Relaxed structures from a DFT study of Ga on Si's site at the 90° Shockley partial in Si (Fd-3m)

They can include metastable forms and reference structures, such as a clean host or a free molecule. Learned potentials proposed many of the starting structures, and made any amorphous part.

The defect in the dipole's cell (GaSi575, net moment 1 μB), relaxed in r2SCAN:
576
Lattice="18.8433 -18.9121 -0.0004 21.0148 18.9121 -0.0003 0 0 15.3992" pbc="T T T"
Si 16.453 -12.986 0.048
Si 23.082 -12.992 0.046
Si 18.669 -12.2 0.04
Si 25.255 -12.16 0.038
Si 11.932 -9.839 0.032
Si 18.639 -9.84 -0.002
Si 14.172 -9.042 0
Si 9.706 -5.783 0.048
Si 30.723 5.814 0.041
Si 32.952 6.676 0.048
Si 26.255 9.065 0
Si 28.495 9.864 0.032
Si 15.165 12.169 0.034
Si 21.751 12.214 0.038
Si 17.337 13.002 0.04
Si 23.966 13.003 0.047
Si 21.004 -16.15 0.102
Si 16.549 -15.347 0.091
Si 7.475 -6.649 0.052
Si 9.696 -3.367 0.069
Si 31.778 -2.888 0.1
Si 5.064 -2.745 0.109
Si 35.35 2.762 0.104
Si 8.647 2.896 0.13
Si 30.736 3.403 0.055
Si 4.338 3.568 0.103
Si 17.235 15.354 0.094
Si 23.866 15.362 0.092
Si 19.412 16.164 0.099
Si 37.932 -0.392 0.189
Si 2.475 0.405 0.193
Si 35.667 0.404 0.248
Si 4.734 -0.39 0.261
Si 31.346 -0.605 0.405
Si 9.09 0.618 0.534
Si 11.361 0.627 1.424
Ga 29.034 -0.614 1.514
Si 15.751 -0.395 1.691
Si 24.705 0.406 1.701
Si 26.447 -3.602 1.821
Si 13.152 -3.471 1.825
Si 19.909 -3.54 1.829
Si 28.664 -2.945 1.822
Si 15.454 -2.74 1.82
Si 22.147 -2.734 1.82
Si 22.435 -0.385 1.754
Si 18.014 0.396 1.754
Si 18.291 2.745 1.816
Si 24.984 2.754 1.821
Si 11.777 2.909 1.785
Si 27.282 3.489 1.828
Si 13.993 3.593 1.804
Si 20.527 3.551 1.828
Si 14.055 5.931 1.844
Si 15.294 -9.837 1.929
Si 21.944 -9.848 1.92
Si 28.519 -9.801 1.867
Si 17.526 -9.054 1.918
Si 24.139 -9.045 1.911
Si 30.733 -6.795 1.861
Si 17.563 -6.69 1.877
Si 24.162 -6.704 1.871
Si 13.087 -5.85 1.879
Si 19.796 -5.899 1.869
Si 26.364 -5.935 1.851
Si 20.633 5.911 1.867
Si 27.34 5.87 1.878
Si 16.26 6.702 1.865
Si 22.866 6.704 1.876
Si 9.685 6.795 1.862
Si 16.281 9.047 1.906
Si 22.898 9.067 1.917
Si 11.904 9.802 1.865
Si 18.476 9.855 1.916
Si 25.129 9.853 1.929
Si 17.688 -16.141 2.023
Si 19.887 -15.349 2.019
Si 13.085 -13.015 1.98
Si 19.783 -12.994 1.971
Si 15.314 -12.208 1.967
Si 21.98 -12.201 1.965
Si 10.815 -9.019 1.958
Si 10.828 -6.615 1.96
Si 32.907 -5.978 1.961
Si 6.317 -5.882 1.982
Si 32.842 -3.644 2.03
Si 6.243 -3.51 2.021
Si 34.975 -2.759 2.026
Si 8.465 -2.646 2.03
Si 31.938 2.666 2.022
Si 5.436 2.769 2.038
Si 34.166 3.523 2.017
Si 7.566 3.659 2.042
Si 7.507 5.99 1.97
Si 29.597 6.637 1.957
Si 29.61 9.041 1.958
Si 18.438 12.209 1.959
Si 25.105 12.224 1.967
Si 20.635 13.005 1.968
Si 20.528 15.361 2.015
Si 22.726 16.155 2.023
Si 1.402 -0.398 2.11
Si 39.005 0.411 2.106
Si 34.568 -0.42 2.178
Si 5.802 0.422 2.21
Si 32.25 0.315 2.347
Si 8.084 -0.31 2.393
Si 12.378 -0.304 3.419
Si 27.993 0.36 3.473
Si 25.731 -0.387 3.633
Si 14.673 0.405 3.591
Si 18.82 -2.749 3.749
Si 25.429 -2.738 3.727
Si 12.027 -2.644 3.741
Si 19.093 -0.399 3.684
Si 21.351 0.409 3.686
Si 15.001 2.748 3.72
Si 21.615 2.761 3.748
Si 17.224 3.539 3.744
Si 10.774 3.756 3.736
Si 18.637 -9.842 3.848
Si 25.224 -9.83 3.84
Si 27.421 -9.057 3.796
Si 14.169 -9.045 3.85
Si 20.852 -9.049 3.839
Si 14.2 -6.664 3.809
Si 20.886 -6.69 3.799
Si 27.424 -6.739 3.778
Si 29.65 -6.085 3.791
Si 16.455 -5.9 3.796
Si 23.1 -5.887 3.79
Si 29.654 -3.79 3.757
Si 16.557 -3.537 3.751
Si 23.208 -3.53 3.751
Si 28.378 2.682 3.77
Si 23.876 3.551 3.751
Si 17.326 5.895 3.785
Si 23.973 5.915 3.796
Si 10.78 6.061 3.775
Si 13 6.736 3.773
Si 19.54 6.7 3.796
Si 26.227 6.683 3.809
Si 13.002 9.055 3.793
Si 19.571 9.059 3.835
Si 26.255 9.064 3.849
Si 15.197 9.835 3.834
Si 21.785 9.854 3.846
Si 16.547 -15.349 3.939
Si 16.451 -12.988 3.897
Si 23.08 -12.994 3.896
Si 18.668 -12.202 3.89
Si 25.254 -12.163 3.889
Si 11.93 -9.844 3.882
Si 7.475 -6.65 3.901
Si 9.706 -5.783 3.897
Si 9.696 -3.368 3.918
Si 30.714 3.388 3.918
Si 30.715 5.803 3.896
Si 32.946 6.669 3.9
Si 28.494 9.864 3.882
Si 15.164 12.17 3.88
Si 21.751 12.214 3.887
Si 17.336 13.003 3.889
Si 23.966 13.003 3.897
Si 17.233 15.356 3.943
Si 23.866 15.362 3.941
Si 19.41 16.163 3.945
Si 21.003 -16.151 3.951
Si 31.766 -2.891 3.975
Si 5.064 -2.745 3.958
Si 37.92 -0.394 4.026
Si 2.475 0.404 4.041
Si 35.348 2.76 3.951
Si 8.648 2.896 3.979
Si 4.337 3.567 3.952
Si 4.734 -0.391 4.11
Si 35.649 0.401 4.083
Si 31.296 -0.614 4.366
Si 9.091 0.618 4.384
Si 29.037 -0.616 5.283
Si 11.363 0.627 5.274
Si 15.751 -0.396 5.541
Si 28.642 -2.903 5.636
Si 22.403 -0.384 5.618
Si 18.014 0.395 5.604
Si 24.655 0.412 5.567
Si 11.778 2.909 5.635
Si 28.52 -9.804 5.718
Si 30.743 -6.809 5.722
Si 17.561 -6.691 5.727
Si 24.164 -6.697 5.719
Si 13.087 -5.851 5.729
Si 19.793 -5.9 5.719
Si 26.369 -5.929 5.697
Si 26.43 -3.591 5.66
Si 13.152 -3.471 5.674
Si 19.903 -3.541 5.68
Si 15.454 -2.741 5.669
Si 22.138 -2.735 5.671
Si 18.29 2.744 5.665
Si 24.97 2.758 5.677
Si 27.264 3.512 5.691
Si 13.993 3.593 5.654
Si 20.526 3.551 5.677
Si 14.055 5.931 5.694
Si 20.633 5.91 5.716
Si 27.332 5.884 5.74
Si 16.26 6.702 5.715
Si 22.865 6.704 5.726
Si 9.686 6.793 5.713
Si 11.908 9.792 5.723
Si 13.088 -13.013 5.829
Si 19.783 -12.994 5.821
Si 15.316 -12.207 5.816
Si 21.981 -12.2 5.814
Si 15.294 -9.836 5.779
Si 21.946 -9.845 5.769
Si 17.526 -9.053 5.768
Si 10.814 -9.019 5.808
Si 24.142 -9.04 5.76
Si 10.828 -6.615 5.81
Si 32.916 -5.985 5.814
Si 6.317 -5.882 5.831
Si 7.507 5.989 5.82
Si 29.594 6.638 5.81
Si 16.281 9.047 5.754
Si 29.609 9.042 5.809
Si 22.898 9.067 5.766
Si 18.476 9.854 5.765
Si 25.129 9.853 5.778
Si 18.438 12.209 5.808
Si 25.105 12.224 5.816
Si 20.635 13.005 5.817
Si 17.688 -16.141 5.871
Si 19.887 -15.349 5.868
Si 32.856 -3.652 5.882
Si 6.243 -3.51 5.87
Si 34.983 -2.758 5.881
Si 8.465 -2.646 5.88
Si 38.998 0.41 5.946
Si 31.953 2.663 5.872
Si 5.436 2.768 5.887
Si 34.174 3.526 5.865
Si 7.566 3.658 5.892
Si 20.528 15.361 5.864
Si 22.725 16.155 5.871
Si 1.397 -0.399 5.954
Si 34.606 -0.412 6.044
Si 5.803 0.422 6.059
Si 8.084 -0.31 6.242
Si 32.325 0.321 6.215
Si 12.379 -0.304 7.27
Si 28.045 0.314 7.276
Si 14.675 0.404 7.443
Si 19.082 -0.398 7.541
Si 25.751 -0.394 7.453
Si 21.333 0.412 7.546
Si 27.422 -9.053 7.645
Si 20.886 -6.689 7.649
Si 27.425 -6.733 7.626
Si 29.644 -6.056 7.625
Si 16.454 -5.9 7.647
Si 23.1 -5.887 7.639
Si 29.649 -3.75 7.586
Si 16.555 -3.538 7.602
Si 23.205 -3.53 7.599
Si 18.816 -2.75 7.601
Si 25.426 -2.739 7.576
Si 12.028 -2.645 7.591
Si 15.002 2.747 7.57
Si 28.395 2.66 7.592
Si 21.609 2.763 7.602
Si 17.224 3.538 7.594
Si 23.869 3.555 7.606
Si 10.774 3.755 7.587
Si 17.326 5.895 7.635
Si 23.97 5.918 7.649
Si 10.78 6.059 7.626
Si 13.001 6.731 7.626
Si 19.54 6.699 7.646
Si 13.005 9.049 7.648
Si 16.454 -12.986 7.746
Si 23.081 -12.992 7.745
Si 18.67 -12.2 7.739
Si 25.255 -12.16 7.738
Si 11.93 -9.844 7.732
Si 18.638 -9.84 7.698
Si 25.225 -9.827 7.689
Si 14.169 -9.045 7.7
Si 20.853 -9.048 7.689
Si 14.199 -6.664 7.659
Si 9.706 -5.782 7.747
Si 30.717 5.802 7.744
Si 26.221 6.693 7.665
Si 32.948 6.669 7.749
Si 19.571 9.058 7.685
Si 26.252 9.071 7.703
Si 15.199 9.831 7.685
Si 21.785 9.853 7.696
Si 28.493 9.865 7.732
Si 15.17 12.165 7.731
Si 21.751 12.214 7.736
Si 17.341 13.001 7.74
Si 23.966 13.003 7.745
Si 21.004 -16.15 7.8
Si 16.552 -15.346 7.789
Si 7.474 -6.649 7.751
Si 9.696 -3.367 7.768
Si 31.775 -2.889 7.818
Si 5.064 -2.745 7.807
Si 35.355 2.762 7.801
Si 8.647 2.895 7.83
Si 30.725 3.385 7.763
Si 4.338 3.568 7.801
Si 17.241 15.354 7.794
Si 23.866 15.362 7.789
Si 19.416 16.163 7.797
Si 37.939 -0.391 7.883
Si 2.474 0.404 7.886
Si 35.682 0.405 7.94
Si 4.733 -0.39 7.957
Si 31.331 -0.609 8.212
Si 9.09 0.617 8.234
Si 29.067 -0.618 9.12
Si 11.361 0.626 9.124
Si 15.75 -0.396 9.396
Si 24.682 0.408 9.403
Si 26.372 -5.924 9.546
Si 26.436 -3.586 9.507
Si 13.152 -3.471 9.525
Si 19.905 -3.54 9.53
Si 28.651 -2.9 9.488
Si 15.454 -2.741 9.521
Si 22.141 -2.734 9.521
Si 22.421 -0.384 9.46
Si 18.013 0.395 9.462
Si 18.288 2.745 9.518
Si 24.976 2.755 9.522
Si 11.777 2.907 9.486
Si 27.276 3.49 9.525
Si 13.994 3.59 9.504
Si 20.524 3.551 9.531
Si 14.057 5.927 9.545
Si 15.295 -9.834 9.629
Si 21.948 -9.843 9.619
Si 28.52 -9.801 9.567
Si 17.527 -9.052 9.618
Si 24.144 -9.038 9.609
Si 30.738 -6.79 9.561
Si 17.562 -6.689 9.577
Si 24.167 -6.693 9.569
Si 13.087 -5.851 9.579
Si 19.795 -5.899 9.569
Si 20.631 5.911 9.568
Si 27.338 5.871 9.579
Si 16.261 6.7 9.565
Si 22.863 6.704 9.579
Si 9.686 6.795 9.562
Si 16.283 9.044 9.604
Si 22.897 9.068 9.618
Si 11.904 9.805 9.566
Si 18.478 9.853 9.615
Si 25.126 9.859 9.63
Si 17.693 -16.139 9.72
Si 19.891 -15.347 9.717
Si 13.091 -13.011 9.678
Si 19.786 -12.991 9.67
Si 15.318 -12.205 9.666
Si 21.983 -12.197 9.664
Si 10.814 -9.019 9.658
Si 10.828 -6.615 9.66
Si 32.917 -5.985 9.66
Si 6.316 -5.88 9.681
Si 32.859 -3.653 9.727
Si 6.242 -3.509 9.72
Si 34.987 -2.758 9.727
Si 8.465 -2.646 9.729
Si 31.96 2.664 9.72
Si 5.435 2.769 9.737
Si 34.18 3.529 9.713
Si 7.566 3.659 9.741
Si 7.507 5.99 9.669
Si 29.596 6.636 9.657
Si 29.61 9.041 9.657
Si 18.441 12.207 9.658
Si 25.103 12.228 9.667
Si 20.638 13.004 9.667
Si 20.532 15.36 9.714
Si 22.729 16.155 9.723
Si 1.409 -0.397 9.806
Si 39.018 0.414 9.798
Si 34.623 -0.41 9.889
Si 5.8 0.422 9.909
Si 8.082 -0.31 10.092
Si 32.346 0.324 10.065
Si 12.376 -0.304 11.12
Si 28.061 0.32 11.105
Si 25.769 -0.394 11.299
Si 14.671 0.404 11.294
Si 29.652 -3.746 11.442
Si 23.21 -3.527 11.448
Si 25.433 -2.738 11.425
Si 12.027 -2.645 11.441
Si 19.098 -0.399 11.392
Si 21.359 0.409 11.397
Si 15.001 2.746 11.422
Si 28.402 2.664 11.44
Si 17.222 3.539 11.446
Si 10.774 3.755 11.436
Si 18.64 -9.839 11.548
Si 25.226 -9.825 11.539
Si 27.424 -9.05 11.494
Si 14.171 -9.043 11.549
Si 20.855 -9.046 11.539
Si 14.201 -6.663 11.509
Si 20.889 -6.688 11.498
Si 27.427 -6.73 11.475
Si 29.646 -6.053 11.475
Si 16.456 -5.899 11.497
Si 23.104 -5.885 11.489
Si 16.558 -3.537 11.452
Si 18.822 -2.749 11.452
Si 21.615 2.761 11.452
Si 23.876 3.548 11.456
Si 17.325 5.896 11.487
Si 23.973 5.914 11.498
Si 10.78 6.06 11.475
Si 13 6.734 11.472
Si 19.539 6.701 11.497
Si 26.224 6.688 11.505
Si 13.003 9.053 11.491
Si 19.571 9.059 11.537
Si 26.254 9.068 11.548
Si 15.199 9.83 11.533
Si 21.785 9.855 11.547
Si 16.556 -15.344 11.638
Si 16.457 -12.984 11.596
Si 23.082 -12.991 11.595
Si 18.672 -12.199 11.589
Si 25.255 -12.159 11.588
Si 11.931 -9.842 11.581
Si 7.474 -6.648 11.6
Si 9.706 -5.782 11.597
Si 9.696 -3.367 11.618
Si 35.361 2.764 11.649
Si 30.731 3.389 11.609
Si 30.719 5.805 11.593
Si 32.95 6.672 11.598
Si 28.494 9.866 11.581
Si 15.17 12.163 11.579
Si 21.751 12.215 11.588
Si 17.342 13 11.588
Si 23.966 13.004 11.598
Si 17.242 15.352 11.641
Si 23.867 15.363 11.642
Si 19.418 16.163 11.645
Si 21.004 -16.15 11.652
Si 31.783 -2.89 11.662
Si 5.064 -2.745 11.659
Si 37.953 -0.391 11.728
Si 2.474 0.405 11.742
Si 8.647 2.896 11.679
Si 4.338 3.569 11.652
Si 4.733 -0.39 11.811
Si 35.703 0.409 11.781
Si 31.35 -0.608 12.051
Si 9.089 0.618 12.084
Si 29.088 -0.611 12.95
Si 11.36 0.627 12.974
Si 15.751 -0.396 13.242
Si 28.658 -2.891 13.346
Si 22.446 -0.387 13.318
Si 18.015 0.395 13.307
Si 24.723 0.404 13.265
Si 11.777 2.908 13.335
Si 28.52 -9.801 13.417
Si 30.739 -6.798 13.407
Si 17.564 -6.688 13.427
Si 24.169 -6.692 13.419
Si 13.088 -5.85 13.429
Si 19.798 -5.898 13.419
Si 26.375 -5.922 13.397
Si 26.443 -3.582 13.357
Si 13.152 -3.47 13.374
Si 19.911 -3.539 13.381
Si 15.454 -2.74 13.37
Si 22.151 -2.734 13.374
Si 18.291 2.745 13.367
Si 24.986 2.755 13.375
Si 27.278 3.502 13.369
Si 13.992 3.593 13.353
Si 20.527 3.551 13.379
Si 14.054 5.931 13.393
Si 20.633 5.911 13.417
Si 27.339 5.881 13.424
Si 16.259 6.703 13.416
Si 22.865 6.704 13.427
Si 9.686 6.795 13.411
Si 11.905 9.8 13.413
Si 13.094 -13.006 13.528
Si 19.785 -12.992 13.521
Si 15.321 -12.203 13.515
Si 21.983 -12.197 13.514
Si 15.297 -9.832 13.479
Si 21.948 -9.843 13.469
Si 17.529 -9.051 13.468
Si 10.816 -9.018 13.507
Si 24.145 -9.036 13.459
Si 10.829 -6.614 13.509
Si 32.917 -5.991 13.508
Si 6.317 -5.881 13.531
Si 7.507 5.99 13.519
Si 29.598 6.641 13.505
Si 16.281 9.047 13.456
Si 29.611 9.044 13.506
Si 22.898 9.067 13.467
Si 18.476 9.855 13.466
Si 25.129 9.853 13.479
Si 18.438 12.209 13.509
Si 25.105 12.224 13.516
Si 20.636 13.006 13.519
Si 17.69 -16.139 13.573
Si 19.888 -15.348 13.569
Si 32.859 -3.661 13.573
Si 6.243 -3.51 13.57
Si 34.987 -2.762 13.573
Si 8.465 -2.646 13.58
Si 31.967 2.674 13.567
Si 5.436 2.769 13.588
Si 34.185 3.534 13.562
Si 7.566 3.659 13.591
Si 20.529 15.362 13.565
Si 22.726 16.156 13.574
Si 1.402 -0.397 13.661
Si 34.647 -0.412 13.721
Si 39.006 0.412 13.657
Si 5.802 0.423 13.76
Si 8.083 -0.31 13.943
Si 32.382 0.339 13.89
Si 28.143 0.365 14.923
Si 12.377 -0.303 14.969
Si 14.673 0.405 15.141
Si 19.095 -0.398 15.236
Si 25.829 -0.397 15.171
Si 21.354 0.41 15.239
Si 27.423 -9.05 15.344
Si 20.891 -6.687 15.348
Si 27.426 -6.729 15.327
Si 29.648 -6.057 15.318
Si 16.457 -5.899 15.346
Si 23.107 -5.884 15.341
Si 29.649 -3.755 15.299
Si 16.558 -3.537 15.301
Si 23.223 -3.525 15.302
Si 18.821 -2.749 15.3
Si 25.453 -2.74 15.285
Si 12.027 -2.644 15.291
Si 15.001 2.748 15.27
Si 28.415 2.692 15.281
Si 21.617 2.762 15.299
Si 17.223 3.539 15.294
Si 23.878 3.551 15.303
Si 10.774 3.756 15.286
Si 17.326 5.896 15.335
Si 23.974 5.915 15.346
Si 10.78 6.061 15.324
Si 12.999 6.736 15.323
Si 19.54 6.701 15.346
Si 13.002 9.055 15.342
Si 25.226 -9.826 15.389
Si 20.855 -9.047 15.389
Si 14.201 -6.662 15.359
Si 26.227 6.684 15.358
Si 19.571 9.059 15.386
Si 15.197 9.834 15.385
Si 21.785 9.854 15.396
